Relaxed structures from a DFT study of interstitial Cl at the 30° Shockley partial in Ge (Fd-3m)

They can include metastable forms and reference structures, such as a clean host or a free molecule. Learned potentials proposed many of the starting structures, and made any amorphous part.

The defect in the perfect supercell (ClGe576), relaxed in r2SCAN:
577
Lattice="20.8635 -19.6703 0 20.8635 19.6703 0 0 0 16.0607" pbc="T T T"
Ge 20.865 -17.204 0.002
Ge 23.183 -16.392 0.002
Ge 16.232 -13.909 0.001
Ge 23.182 -13.933 0.002
Ge 18.553 -13.1 0.001
Ge 25.499 -13.121 0.002
Ge 25.498 -10.661 0.002
Ge 11.591 -10.638 0
Ge 18.552 -10.645 0
Ge 27.818 -9.851 0.002
Ge 13.911 -9.825 0.001
Ge 20.872 -9.832 0
Ge 13.912 -7.37 0
Ge 20.873 -7.376 -0.001
Ge 27.824 -7.386 0
Ge 9.269 -6.553 0.001
Ge 16.232 -6.557 0.001
Ge 23.192 -6.556 0
Ge 30.152 -6.581 0.015
Ge 9.27 -4.098 0
Ge 16.232 -4.102 0
Ge 23.188 -4.098 0
Ge 37.078 -4.075 0.015
Ge 4.628 -3.279 0
Ge 11.59 -3.285 0.001
Ge 18.551 -3.286 0
Ge 25.504 -3.274 0.002
Ge 4.63 -0.824 0
Ge 11.591 -0.83 0.001
Ge 18.552 -0.83 -0.001
Ge 25.503 -0.815 -0.002
Ge 39.411 -0.804 0.002
Ge 32.435 -0.711 0.031
Ge 0.003 0.006 0.003
Ge 6.949 -0.01 0.001
Ge 13.91 -0.017 0.001
Ge 20.867 -0.005 0
Ge 27.817 0.015 0.002
Ge 34.78 0.057 0.014
Ge 6.948 2.445 0.001
Ge 13.912 2.437 0.001
Ge 20.867 2.453 -0.001
Ge 27.817 2.474 0
Ge 34.774 2.508 0.005
Ge 16.234 3.245 0.002
Ge 9.269 3.254 0.002
Ge 23.183 3.279 -0.001
Ge 30.125 3.319 0.006
Ge 37.099 3.308 0.004
Ge 9.266 5.707 0.003
Ge 16.239 5.697 0.006
Ge 23.182 5.737 -0.001
Ge 30.131 5.77 0.002
Ge 11.591 6.506 0.007
Ge 18.548 6.541 0.002
Ge 25.497 6.562 -0.001
Ge 32.453 6.578 0.001
Ge 11.585 8.958 0.014
Ge 18.549 9 0.002
Ge 25.498 9.02 -0.001
Ge 13.929 9.729 0.03
Ge 20.862 9.83 0
Ge 27.813 9.846 0
Ge 20.861 12.289 0.003
Ge 27.814 12.301 0
Ge 23.177 13.113 0.002
Ge 23.173 15.571 0.001
Ge 18.542 16.401 0.002
Ge 32.388 -3.173 0.11
Ge 13.977 12.192 0.11
Ge 19.707 -16.384 2.009
Ge 19.707 -13.926 2.008
Ge 26.658 -13.942 2.009
Ge 15.071 -13.096 2.01
Ge 22.025 -13.112 2.009
Ge 22.025 -10.655 2.008
Ge 28.975 -10.671 2.01
Ge 15.071 -10.642 2.008
Ge 10.429 -9.823 2.008
Ge 17.391 -9.829 2.008
Ge 24.343 -9.838 2.01
Ge 10.43 -7.369 2.008
Ge 17.393 -7.374 2.007
Ge 24.347 -7.38 2.008
Ge 31.291 -7.401 2.026
Ge 12.751 -6.555 2.009
Ge 19.713 -6.56 2.007
Ge 26.665 -6.561 2.011
Ge 33.596 -6.561 2.025
Ge 5.789 -4.095 2.007
Ge 12.751 -4.1 2.008
Ge 19.713 -4.106 2.005
Ge 26.661 -4.101 2.008
Ge 33.632 -4.093 2.023
Ge 8.108 -3.281 2.008
Ge 15.071 -3.287 2.009
Ge 22.029 -3.28 2.008
Ge 28.98 -3.282 2.01
Ge 35.938 -3.254 2.027
Ge 1.159 -0.817 2.01
Ge 8.11 -0.826 2.008
Ge 15.072 -0.832 2.008
Ge 22.028 -0.823 2.006
Ge 28.978 -0.815 2.003
Ge 35.934 -0.794 2.012
Ge 3.476 0 2.009
Ge 10.43 -0.013 2.009
Ge 17.392 -0.018 2.008
Ge 24.343 0.002 2.007
Ge 38.254 0.016 2.011
Ge 31.274 0.066 2.038
Ge 10.431 2.441 2.01
Ge 17.394 2.437 2.01
Ge 3.476 2.457 2.009
Ge 24.343 2.46 2.006
Ge 31.286 2.514 2.018
Ge 38.252 2.474 2.009
Ge 5.795 3.271 2.009
Ge 12.752 3.25 2.011
Ge 19.707 3.269 2.008
Ge 26.657 3.288 2.008
Ge 33.611 3.312 2.016
Ge 12.754 5.704 2.016
Ge 19.708 5.727 2.008
Ge 26.658 5.746 2.007
Ge 33.614 5.765 2.01
Ge 8.113 6.541 2.009
Ge 15.078 6.502 2.018
Ge 22.022 6.555 2.007
Ge 28.971 6.578 2.01
Ge 15.09 8.951 2.036
Ge 22.022 9.013 2.007
Ge 28.973 9.033 2.008
Ge 10.431 9.809 2.014
Ge 17.387 9.829 2.005
Ge 24.337 9.838 2.007
Ge 17.387 12.296 2.011
Ge 24.336 12.296 2.009
Ge 19.705 13.116 2.011
Ge 26.652 13.121 2.007
Ge 19.7 15.576 2.011
Ge 22.018 16.395 2.009
Ge 20.863 -19.665 4.017
Ge 20.864 -17.208 4.016
Ge 23.182 -16.391 4.016
Ge 16.229 -13.922 4.015
Ge 23.183 -13.934 4.016
Ge 18.548 -13.108 4.016
Ge 25.501 -13.118 4.016
Ge 18.549 -10.651 4.015
Ge 25.502 -10.66 4.016
Ge 11.59 -10.638 4.015
Ge 13.91 -9.826 4.016
Ge 20.868 -9.835 4.016
Ge 27.82 -9.843 4.018
Ge 13.912 -7.372 4.015
Ge 20.871 -7.379 4.015
Ge 27.82 -7.384 4.019
Ge 9.268 -6.551 4.015
Ge 16.233 -6.559 4.016
Ge 23.189 -6.559 4.017
Ge 30.136 -6.562 4.029
Ge 9.269 -4.096 4.016
Ge 16.233 -4.104 4.014
Ge 23.188 -4.101 4.015
Ge 30.14 -4.102 4.018
Ge 37.092 -4.094 4.029
Ge 4.63 -3.276 4.017
Ge 11.589 -3.283 4.016
Ge 18.554 -3.292 4.014
Ge 25.504 -3.279 4.018
Ge 32.452 -3.271 4.025
Ge 4.634 -0.82 4.016
Ge 11.591 -0.829 4.016
Ge 18.555 -0.839 4.01
Ge 25.502 -0.819 4.013
Ge 32.456 -0.805 4.011
Ge 39.409 -0.813 4.018
Ge 6.952 -0.004 4.016
Ge 13.912 -0.017 4.016
Ge 20.868 -0.006 4.014
Ge 27.818 0.004 4.014
Ge 34.771 0.018 4.02
Ge 13.914 2.438 4.017
Ge 6.954 2.453 4.016
Ge 20.868 2.451 4.013
Ge 27.818 2.466 4.013
Ge 34.772 2.477 4.016
Ge 16.234 3.25 4.019
Ge 9.273 3.267 4.016
Ge 23.182 3.279 4.013
Ge 30.126 3.312 4.023
Ge 37.091 3.291 4.017
Ge 9.274 5.724 4.016
Ge 16.239 5.705 4.023
Ge 23.183 5.737 4.013
Ge 30.131 5.766 4.018
Ge 11.593 6.538 4.017
Ge 18.547 6.549 4.014
Ge 25.496 6.564 4.013
Ge 32.451 6.577 4.017
Ge 11.594 8.997 4.02
Ge 18.547 9.01 4.015
Ge 25.497 9.022 4.013
Ge 13.909 9.821 4.012
Ge 20.862 9.835 4.015
Ge 27.81 9.854 4.011
Ge 13.913 12.287 4.026
Ge 20.861 12.294 4.019
Ge 27.811 12.307 4.014
Ge 16.226 13.117 4.02
Ge 23.177 13.117 4.017
Ge 23.176 15.574 4.017
Ge 18.545 16.399 4.021
Ge 19.705 -16.387 6.023
Ge 19.706 -13.929 6.022
Ge 26.66 -13.939 6.023
Ge 15.069 -13.102 6.022
Ge 22.025 -13.113 6.023
Ge 22.027 -10.656 6.023
Ge 28.979 -10.665 6.024
Ge 15.07 -10.646 6.022
Ge 10.428 -9.82 6.021
Ge 17.39 -9.832 6.023
Ge 24.345 -9.837 6.024
Ge 10.43 -7.367 6.022
Ge 17.393 -7.376 6.023
Ge 24.347 -7.38 6.025
Ge 31.299 -7.386 6.033
Ge 12.75 -6.554 6.022
Ge 19.713 -6.56 6.024
Ge 26.664 -6.559 6.028
Ge 33.613 -6.56 6.035
Ge 5.788 -4.095 6.025
Ge 12.751 -4.101 6.022
Ge 19.713 -4.105 6.023
Ge 26.665 -4.1 6.024
Ge 33.615 -4.095 6.033
Ge 8.108 -3.279 6.024
Ge 15.071 -3.289 6.022
Ge 22.03 -3.282 6.024
Ge 28.98 -3.275 6.027
Ge 35.929 -3.269 6.033
Ge 1.157 -0.818 6.024
Ge 8.111 -0.823 6.023
Ge 15.074 -0.835 6.021
Ge 22.027 -0.824 6.021
Ge 28.979 -0.815 6.02
Ge 35.931 -0.809 6.025
Ge 3.475 0.001 6.024
Ge 10.431 -0.009 6.023
Ge 17.396 -0.029 6.017
Ge 24.341 0.001 6.02
Ge 31.292 0.014 6.016
Ge 38.249 0.01 6.025
Ge 10.432 2.447 6.022
Ge 17.402 2.421 6.012
Ge 3.477 2.458 6.023
Ge 24.34 2.46 6.019
Ge 31.294 2.478 6.017
Ge 38.25 2.468 6.023
Ge 5.795 3.274 6.023
Ge 12.752 3.26 6.022
Ge 19.709 3.269 6.02
Ge 26.654 3.286 6.018
Ge 33.611 3.298 6.021
Ge 12.754 5.717 6.021
Ge 19.711 5.729 6.019
Ge 26.656 5.746 6.019
Ge 33.613 5.755 6.021
Ge 8.115 6.547 6.023
Ge 15.071 6.537 6.019
Ge 22.025 6.555 6.021
Ge 28.963 6.595 6.012
Ge 15.072 9.001 6.016
Ge 22.024 9.014 6.02
Ge 28.969 9.044 6.017
Ge 10.433 9.824 6.026
Ge 17.386 9.83 6.023
Ge 24.338 9.84 6.022
Ge 17.385 12.29 6.028
Ge 24.335 12.297 6.025
Ge 19.701 13.115 6.027
Ge 26.652 13.12 6.024
Ge 19.701 15.574 6.029
Ge 22.018 16.395 6.026
Ge 20.862 -19.666 8.032
Ge 20.864 -17.208 8.03
Ge 23.182 -16.391 8.03
Ge 16.23 -13.92 8.029
Ge 23.183 -13.934 8.03
Ge 18.549 -13.107 8.03
Ge 25.501 -13.117 8.03
Ge 25.503 -10.659 8.031
Ge 11.59 -10.635 8.026
Ge 18.55 -10.65 8.03
Ge 13.911 -9.824 8.028
Ge 20.869 -9.834 8.03
Ge 27.822 -9.841 8.032
Ge 13.912 -7.369 8.029
Ge 20.874 -7.378 8.032
Ge 27.826 -7.382 8.035
Ge 9.269 -6.553 8.03
Ge 16.232 -6.557 8.03
Ge 23.193 -6.557 8.035
Ge 30.142 -6.559 8.04
Ge 9.269 -4.098 8.03
Ge 16.233 -4.102 8.03
Ge 23.192 -4.099 8.032
Ge 30.141 -4.097 8.036
Ge 37.087 -4.096 8.039
Ge 4.627 -3.277 8.034
Ge 11.589 -3.286 8.03
Ge 18.552 -3.287 8.03
Ge 25.509 -3.276 8.033
Ge 32.454 -3.271 8.044
Ge 4.632 -0.821 8.031
Ge 11.591 -0.832 8.028
Ge 18.553 -0.833 8.029
Ge 25.5 -0.816 8.026
Ge 32.455 -0.8 8.022
Ge 39.407 -0.814 8.032
Ge 6.951 -0.005 8.031
Ge 13.911 -0.02 8.027
Ge 20.868 -0.005 8.029
Ge 27.813 0.01 8.024
Ge 34.77 0.022 8.028
Ge 13.914 2.433 8.024
Ge 6.953 2.451 8.03
Ge 20.868 2.452 8.027
Ge 27.816 2.472 8.024
Ge 34.772 2.481 8.027
Ge 16.24 3.228 8.012
Ge 9.272 3.265 8.03
Ge 23.182 3.279 8.028
Ge 30.114 3.342 7.995
Ge 37.092 3.292 8.03
Ge 9.273 5.723 8.029
Ge 16.25 5.673 7.995
Ge 23.183 5.737 8.028
Ge 30.125 5.787 8.011
Ge 11.592 6.535 8.028
Ge 18.549 6.543 8.026
Ge 25.497 6.563 8.028
Ge 32.451 6.582 8.024
Ge 11.594 8.994 8.029
Ge 18.552 9.005 8.025
Ge 25.497 9.021 8.028
Ge 13.91 9.816 8.024
Ge 20.865 9.832 8.028
Ge 27.811 9.849 8.03
Ge 13.911 12.287 8.044
Ge 20.856 12.291 8.034
Ge 27.813 12.303 8.031
Ge 16.223 13.113 8.037
Ge 23.173 13.115 8.034
Ge 23.171 15.572 8.035
Ge 18.539 16.397 8.037
Ge 19.708 -16.382 10.037
Ge 19.709 -13.925 10.037
Ge 26.657 -13.943 10.036
Ge 15.072 -13.09 10.034
Ge 22.026 -13.11 10.037
Ge 22.028 -10.653 10.037
Ge 28.977 -10.671 10.038
Ge 15.073 -10.637 10.035
Ge 10.43 -9.823 10.036
Ge 17.392 -9.826 10.037
Ge 24.346 -9.835 10.038
Ge 10.431 -7.369 10.037
Ge 17.393 -7.372 10.037
Ge 24.356 -7.376 10.043
Ge 31.306 -7.4 10.04
Ge 12.75 -6.555 10.038
Ge 19.713 -6.557 10.038
Ge 26.678 -6.555 10.047
Ge 5.788 -4.098 10.039
Ge 12.751 -4.1 10.037
Ge 19.713 -4.102 10.037
Ge 26.672 -4.094 10.043
Ge 8.108 -3.283 10.038
Ge 15.071 -3.286 10.037
Ge 22.029 -3.279 10.038
Ge 28.992 -3.269 10.047
Ge 35.923 -3.254 10.04
Ge 1.156 -0.82 10.037
Ge 8.109 -0.829 10.037
Ge 15.072 -0.832 10.036
Ge 22.028 -0.822 10.037
Ge 28.976 -0.8 10.032
Ge 35.932 -0.792 10.036
Ge 3.473 -0.002 10.039
Ge 10.429 -0.018 10.036
Ge 17.392 -0.017 10.036
Ge 24.343 0.003 10.036
Ge 38.251 0.016 10.039
Ge 31.248 0.134 9.951
Ge 10.429 2.435 10.033
Ge 17.394 2.437 10.033
Ge 3.475 2.455 10.037
Ge 24.343 2.461 10.035
Ge 38.253 2.475 10.037
Ge 31.273 2.565 9.995
Ge 12.75 3.242 10.032
Ge 5.793 3.27 10.038
Ge 19.707 3.268 10.035
Ge 26.657 3.29 10.033
Ge 33.612 3.322 10.025
Ge 12.753 5.692 10.025
Ge 19.708 5.726 10.034
Ge 26.658 5.747 10.034
Ge 33.615 5.773 10.031
Ge 15.091 6.45 9.996
Ge 8.112 6.54 10.037
Ge 22.023 6.554 10.036
Ge 28.971 6.578 10.033
Ge 15.117 8.881 9.95
Ge 22.022 9.012 10.036
Ge 28.973 9.032 10.036
Ge 10.433 9.809 10.038
Ge 17.389 9.816 10.034
Ge 24.337 9.837 10.037
Ge 17.372 12.285 10.048
Ge 24.336 12.294 10.038
Ge 19.692 13.109 10.045
Ge 26.652 13.117 10.039
Ge 19.687 15.57 10.047
Ge 22.009 16.391 10.045
Ge 33.617 -6.582 10.071
Ge 33.612 -4.073 10.069
Ge 32.376 -2.953 11.928
Ge 13.989 11.97 11.929
Ge 20.863 -17.208 12.044
Ge 23.181 -16.393 12.044
Ge 16.237 -13.898 12.042
Ge 23.183 -13.933 12.043
Ge 18.557 -13.094 12.044
Ge 25.502 -13.117 12.044
Ge 25.504 -10.655 12.044
Ge 11.591 -10.638 12.044
Ge 18.554 -10.64 12.044
Ge 13.911 -9.825 12.045
Ge 20.873 -9.828 12.045
Ge 27.824 -9.838 12.044
Ge 13.912 -7.37 12.045
Ge 20.874 -7.373 12.046
Ge 9.269 -6.554 12.046
Ge 16.232 -6.556 12.046
Ge 23.192 -6.554 12.047
Ge 9.269 -4.099 12.045
Ge 16.232 -4.101 12.045
Ge 23.189 -4.097 12.045
Ge 4.627 -3.282 12.047
Ge 11.589 -3.285 12.046
Ge 18.551 -3.286 12.045
Ge 25.505 -3.273 12.046
Ge 4.628 -0.827 12.046
Ge 11.59 -0.83 12.045
Ge 18.552 -0.83 12.044
Ge 25.503 -0.814 12.044
Ge 39.403 -0.818 12.044
Ge 32.41 -0.55 11.962
Ge -0.003 -0.001 12.045
Ge 6.947 -0.015 12.045
Ge 13.911 -0.017 12.045
Ge 20.867 -0.004 12.045
Ge 27.817 0.018 12.04
Ge 34.788 0.084 12.031
Ge 6.945 2.439 12.044
Ge 13.912 2.437 12.043
Ge 20.867 2.453 12.044
Ge 27.817 2.477 12.041
Ge 34.784 2.528 12.036
Ge 9.265 3.243 12.042
Ge 16.233 3.247 12.043
Ge 23.183 3.279 12.044
Ge 30.127 3.316 12.038
Ge 37.107 3.322 12.041
Ge 9.258 5.693 12.04
Ge 16.238 5.699 12.038
Ge 23.183 5.737 12.044
Ge 30.132 5.769 12.042
Ge 11.581 6.486 12.037
Ge 18.548 6.539 12.043
Ge 25.498 6.562 12.044
Ge 32.453 6.578 12.043
Ge 11.577 8.931 12.03
Ge 18.548 8.997 12.041
Ge 25.498 9.02 12.044
Ge 13.955 9.567 11.962
Ge 20.862 9.829 12.045
Ge 27.813 9.846 12.045
Ge 20.86 12.288 12.046
Ge 27.813 12.301 12.045
Ge 23.176 13.112 12.047
Ge 23.173 15.569 12.047
Ge 27.853 -7.367 12.056
Ge 30.19 -6.553 12.06
Ge 30.168 -4.063 12.069
Ge 37.038 -4.103 12.058
Ge 16.197 13.078 12.072
Ge 18.512 16.381 12.058
Cl 33.593 -5.329 13.211
Ge 19.732 -16.353 14.053
Ge 26.632 -13.973 14.053
Ge 19.721 -13.903 14.052
Ge 15.073 -13.093 14.053
Ge 22.037 -13.099 14.053
Ge 28.915 -10.749 14.051
Ge 15.072 -10.639 14.053
Ge 22.034 -10.645 14.052
Ge 10.43 -9.824 14.053
Ge 17.392 -9.827 14.053
Ge 24.351 -9.831 14.053
Ge 31.198 -7.576 14.078
Ge 10.431 -7.369 14.053
Ge 17.393 -7.372 14.053
Ge 24.354 -7.374 14.053
Ge 33.636 -7.426 14.074
Ge 12.751 -6.555 14.054
Ge 19.712 -6.557 14.053
Ge 26.673 -6.553 14.054
Ge 5.789 -4.098 14.054
Ge 12.751 -4.1 14.053
Ge 19.712 -4.101 14.053
Ge 26.661 -4.094 14.054
Ge 8.108 -3.283 14.054
Ge 15.071 -3.286 14.053
Ge 22.029 -3.279 14.053
Ge 28.97 -3.252 14.051
Ge 33.593 -3.232 14.072
Ge 36.03 -3.086 14.078
Ge 1.151 -0.824 14.053
Ge 8.109 -0.828 14.053
Ge 15.072 -0.831 14.053
Ge 22.028 -0.821 14.052
Ge 28.976 -0.793 14.05
Ge 35.997 -0.654 14.054
Ge 3.467 -0.01 14.054
Ge 10.429 -0.016 14.054
Ge 17.391 -0.017 14.053
Ge 24.343 0.004 14.052
Ge 31.277 0.074 14.055
Ge 38.312 0.092 14.051
Ge 3.464 2.444 14.053
Ge 10.429 2.438 14.053
Ge 17.394 2.437 14.052
Ge 24.343 2.462 14.051
Ge 31.287 2.522 14.057
Ge 38.28 2.532 14.052
Ge 5.78 3.248 14.053
Ge 12.75 3.248 14.054
Ge 19.707 3.268 14.053
Ge 26.657 3.289 14.052
Ge 33.614 3.315 14.053
Ge 12.751 5.7 14.053
Ge 19.707 5.726 14.052
Ge 26.658 5.747 14.052
Ge 33.615 5.768 14.052
Ge 8.084 6.482 14.052
Ge 15.078 6.494 14.058
Ge 22.022 6.553 14.052
Ge 28.971 6.578 14.052
Ge 15.088 8.942 14.054
Ge 22.022 9.011 14.052
Ge 28.974 9.032 14.052
Ge 10.367 9.664 14.055
Ge 17.389 9.808 14.053
Ge 24.337 9.837 14.053
Ge 17.395 12.268 14.053
Ge 24.336 12.294 14.054
Ge 19.704 13.109 14.056
Ge 26.653 13.116 14.054
Ge 19.692 15.568 14.055
Ge 22.011 16.389 14.054
Ge 30.12 -4.107 16.045
Ge 16.247 13.122 16.049
